Relaxed structures from a DFT study of Ti(N(CH3)2)Cp adsorbed on N/Ti-terminated TiN(100)

They can include metastable forms and reference structures, such as a clean host or a free molecule. Learned potentials proposed many of the starting structures, and made any amorphous part.

A slab (C7H11N49Ti49), relaxed in rev-vdW-DF2 with the first 48 atoms held:
116
Lattice="10.7848 0 0 -4.148 9.9552 0 0 0 25" pbc="T T F"
N 0.01 0 6
Ti 2.084 0.415 6
N 4.158 0.83 6
Ti 6.232 1.244 6
N 8.306 1.659 6
Ti -0.405 2.074 6
N 1.669 2.489 6
Ti 3.743 2.904 6
N 5.817 3.318 6
Ti 7.891 3.733 6
N -0.82 4.148 6
Ti 1.254 4.563 6
N 3.328 4.978 6
Ti 5.402 5.392 6
N 7.476 5.807 6
Ti -1.234 6.222 6
N 0.84 6.637 6
Ti 2.914 7.052 6
N 4.988 7.466 6
Ti 7.062 7.881 6
N -1.649 8.296 6
Ti 0.425 8.711 6
N 2.499 9.126 6
Ti 4.573 9.54 6
Ti 0.01 0 8.115
N 2.084 0.415 8.115
Ti 4.158 0.83 8.115
N 6.232 1.244 8.115
Ti 8.306 1.659 8.115
N -0.405 2.074 8.115
Ti 1.669 2.489 8.115
N 3.743 2.904 8.115
Ti 5.817 3.318 8.115
N 7.891 3.733 8.115
Ti -0.82 4.148 8.115
N 1.254 4.563 8.115
Ti 3.328 4.978 8.115
N 5.402 5.392 8.115
Ti 7.476 5.807 8.115
N -1.234 6.222 8.115
Ti 0.84 6.637 8.115
N 2.914 7.052 8.115
Ti 4.988 7.466 8.115
N 7.062 7.881 8.115
Ti -1.649 8.296 8.115
N 0.425 8.711 8.115
Ti 2.499 9.126 8.115
N 4.573 9.54 8.115
N 0.009 0 10.237
Ti 2.091 0.429 10.228
Ti 6.21 1.266 10.229
N 8.304 1.66 10.239
Ti -0.393 2.077 10.224
N 1.676 2.492 10.249
N 5.815 3.317 10.24
Ti 7.863 3.724 10.226
N -0.823 4.148 10.24
Ti 1.274 4.552 10.228
Ti 5.391 5.367 10.226
N 7.474 5.807 10.238
Ti -1.23 6.222 10.211
N 0.838 6.635 10.24
Ti 2.911 7.04 10.217
N 4.987 7.465 10.238
Ti 7.062 7.883 10.211
N -1.651 8.296 10.239
Ti 0.422 8.717 10.218
N 2.499 9.129 10.239
Ti 4.569 9.546 10.211
N 4.157 0.832 10.255
Ti 3.754 2.907 10.335
N 3.329 4.974 10.255
Ti 8.314 1.647 12.228
Ti -0.833 4.164 12.223
Ti 7.478 5.821 12.227
Ti 0.823 6.641 12.232
Ti 4.998 7.481 12.225
Ti -1.665 8.283 12.231
Ti 2.513 9.119 12.227
Ti 6.643 9.938 12.225
Ti 4.167 0.742 12.299
Ti 1.608 2.477 12.294
Ti 3.307 5.061 12.3
N 2.07 0.394 12.378
N 6.246 1.225 12.356
N -0.418 2.07 12.374
N 3.749 2.904 12.4
Ti 5.88 3.332 12.359
N 7.916 3.74 12.372
N 1.235 4.576 12.377
N 5.41 5.418 12.354
N -1.238 6.223 12.381
N 2.912 7.063 12.395
N 7.057 7.88 12.386
N 0.423 8.699 12.397
N 4.571 9.54 12.383
Ti 3.843 2.926 14.336
H 0.772 2.326 14.467
N 5.857 3.332 14.608
H 6.362 1.289 14.875
H 5.558 5.415 14.866
H 7.748 2.426 14.988
H 7.27 4.881 14.984
C 1.679 2.506 15.055
C 6.669 2.282 15.228
C 6.215 4.612 15.224
H 2.441 0.423 15.434
H 1.599 4.727 15.413
C 2.509 1.489 15.633
C 2.064 3.767 15.621
H 6.583 2.309 16.332
H 6.144 4.558 16.328
C 3.374 2.122 16.559
C 3.101 3.514 16.552
H 4.151 1.629 17.139
H 3.635 4.27 17.126

A slab (C7H11N49Ti49), relaxed in rev-vdW-DF2 with the first 48 atoms held:
116
Lattice="10.7848 0 0 -4.148 9.9552 0 0 0 25" pbc="T T F"
N 0.01 0 6
Ti 2.084 0.415 6
N 4.158 0.83 6
Ti 6.232 1.244 6
N 8.306 1.659 6
Ti -0.405 2.074 6
N 1.669 2.489 6
Ti 3.743 2.904 6
N 5.817 3.318 6
Ti 7.891 3.733 6
N -0.82 4.148 6
Ti 1.254 4.563 6
N 3.328 4.978 6
Ti 5.402 5.392 6
N 7.476 5.807 6
Ti -1.234 6.222 6
N 0.84 6.637 6
Ti 2.914 7.052 6
N 4.988 7.466 6
Ti 7.062 7.881 6
N -1.649 8.296 6
Ti 0.425 8.711 6
N 2.499 9.126 6
Ti 4.573 9.54 6
Ti 0.01 0 8.115
N 2.084 0.415 8.115
Ti 4.158 0.83 8.115
N 6.232 1.244 8.115
Ti 8.306 1.659 8.115
N -0.405 2.074 8.115
Ti 1.669 2.489 8.115
N 3.743 2.904 8.115
Ti 5.817 3.318 8.115
N 7.891 3.733 8.115
Ti -0.82 4.148 8.115
N 1.254 4.563 8.115
Ti 3.328 4.978 8.115
N 5.402 5.392 8.115
Ti 7.476 5.807 8.115
N -1.234 6.222 8.115
Ti 0.84 6.637 8.115
N 2.914 7.052 8.115
Ti 4.988 7.466 8.115
N 7.062 7.881 8.115
Ti -1.649 8.296 8.115
N 0.425 8.711 8.115
Ti 2.499 9.126 8.115
N 4.573 9.54 8.115
Ti 2.074 0.403 10.228
N 4.158 0.831 10.239
Ti 6.234 1.24 10.211
N 8.305 1.662 10.24
Ti -0.402 2.062 10.224
N 1.669 2.489 10.236
Ti 3.742 2.903 10.211
N 5.817 3.32 10.238
Ti 7.889 3.762 10.226
N -0.821 4.15 10.239
Ti 1.248 4.564 10.211
N 3.33 4.979 10.238
Ti 5.421 5.413 10.226
N 7.477 5.809 10.239
Ti -1.262 6.233 10.229
N 0.837 6.636 10.239
Ti 2.924 7.059 10.217
Ti 0.418 8.711 10.218
N 2.5 9.128 10.24
Ti 4.591 9.526 10.229
N -4.138 9.948 10.249
N 4.991 7.467 10.254
Ti 7.063 7.87 10.335
N -1.652 8.295 10.255
Ti 4.164 0.849 12.231
Ti 8.287 1.665 12.224
Ti 1.684 2.499 12.225
Ti 5.805 3.312 12.227
Ti -0.805 4.144 12.228
Ti 3.32 4.962 12.225
Ti 0.852 6.626 12.227
Ti 2.489 9.14 12.233
Ti 0 0.061 12.294
Ti 4.902 7.454 12.3
Ti -1.565 8.32 12.299
N 2.099 0.435 12.378
N 6.229 1.247 12.382
N -0.405 2.087 12.375
N 3.743 2.908 12.386
N 7.895 3.707 12.372
N 1.255 4.564 12.383
N 5.382 5.376 12.353
Ti 7.488 5.744 12.358
N -1.211 6.216 12.356
N 2.902 7.049 12.395
N 7.064 7.875 12.4
N 0.435 8.716 12.397
N 4.554 9.553 12.377
Ti 7.071 7.775 14.336
H -0.104 0.901 14.474
N 7.478 5.761 14.607
H 5.434 5.258 14.869
H -1.223 6.057 14.869
H 6.57 3.87 14.98
H -1.759 4.345 14.981
C -4.106 9.942 15.061
C 6.426 4.948 15.223
C -2.028 5.4 15.224
H 4.571 9.228 15.389
H 2.256 0.011 15.468
C 5.63 9.135 15.613
C -2.866 9.523 15.649
H 6.453 5.031 16.327
H -2.083 5.467 16.328
C 6.222 8.248 16.544
C -3.164 8.486 16.569
H 5.698 7.478 17.107
H -2.435 7.93 17.156
